Relaxed surfaces of Sc5Sn4O8F7 (C2/m)

Miller indices refer to the conventional cell with roughly a = 27.2 Å, b = 3.9 Å, c = 7.5 Å, beta = 97.9°. A slab's termination, or an adsorbate's site, needn't be the most stable one. Unless it was free, the lattice is the bulk crystal's, which may come from another functional.

A (100) slab (7 F, 8 O, 5 Sc and 4 Sn atoms), relaxed in r2SCAN+rVV10 with the first 6 atoms held:
24
Lattice="3.933 0 0 0 7.3547 0 0 0 26.1145" pbc="T T F"
F 1.966 4.16 11.499
F 1.966 6.746 11.559
F 0 5.417 13.057
Sc 1.966 5.417 13.057
F 1.966 4.088 14.556
F 1.966 6.674 14.615
Sn 0 1.738 7.425
Sn 0 5.441 7.786
O 1.966 1.743 8.324
O 0 0.011 8.922
O 0 3.496 8.885
O 1.966 5.437 8.855
Sc 1.966 3.416 9.635
Sc 1.966 0.093 9.67
F 1.966 1.768 10.824
F 1.966 1.712 15.29
Sc 1.966 3.386 16.445
Sc 1.966 0.063 16.479
O 0 3.468 17.193
O 0 7.338 17.23
O 1.966 5.397 17.259
O 1.966 1.736 17.79
Sn 0 5.393 18.329
Sn 0 1.742 18.689

A (100) slab (14 F, 16 O, 10 Sc and 8 Sn atoms), relaxed in r2SCAN+rVV10 with the first 26 atoms held:
48
Lattice="3.933 0 0 0 7.3547 0 0 0 39.6427" pbc="T T F"
F 0 5.417 13.057
Sc 1.966 5.417 13.057
F 1.966 4.088 14.556
F 1.966 6.674 14.615
F 1.966 1.705 15.29
Sc 1.966 3.386 16.439
Sc 1.966 0.055 16.486
O 0 3.461 17.191
O 1.966 5.391 17.26
O 0 7.333 17.251
O 1.966 1.742 17.775
Sn 0 5.379 18.336
Sn 0 1.746 18.665
Sn 1.966 7.151 20.978
Sn 1.966 3.517 21.307
O 0 7.155 21.868
O 1.966 1.563 22.392
O 0 3.506 22.382
O 1.966 5.435 22.452
Sc 0 1.487 23.157
Sc 0 5.51 23.203
F 0 7.192 24.353
F 0 2.223 25.028
F 0 4.808 25.087
Sc 0 3.479 26.585
F 1.966 3.479 26.585
Sn 0 1.742 7.424
Sn 0 5.425 7.784
O 1.966 1.743 8.323
O 0 0.002 8.908
O 0 3.487 8.893
O 1.966 5.426 8.855
Sc 1.966 3.408 9.647
Sc 1.966 0.085 9.658
F 1.966 1.751 10.823
F 1.966 4.135 11.522
F 1.966 6.721 11.536
F 0 2.175 28.107
F 0 4.762 28.121
F 0 7.145 28.819
Sc 0 1.457 29.985
Sc 0 5.488 29.996
O 1.966 1.54 30.735
O 1.966 5.409 30.749
O 0 3.471 30.788
O 0 7.153 31.319
Sn 1.966 3.471 31.858
Sn 1.966 7.154 32.219
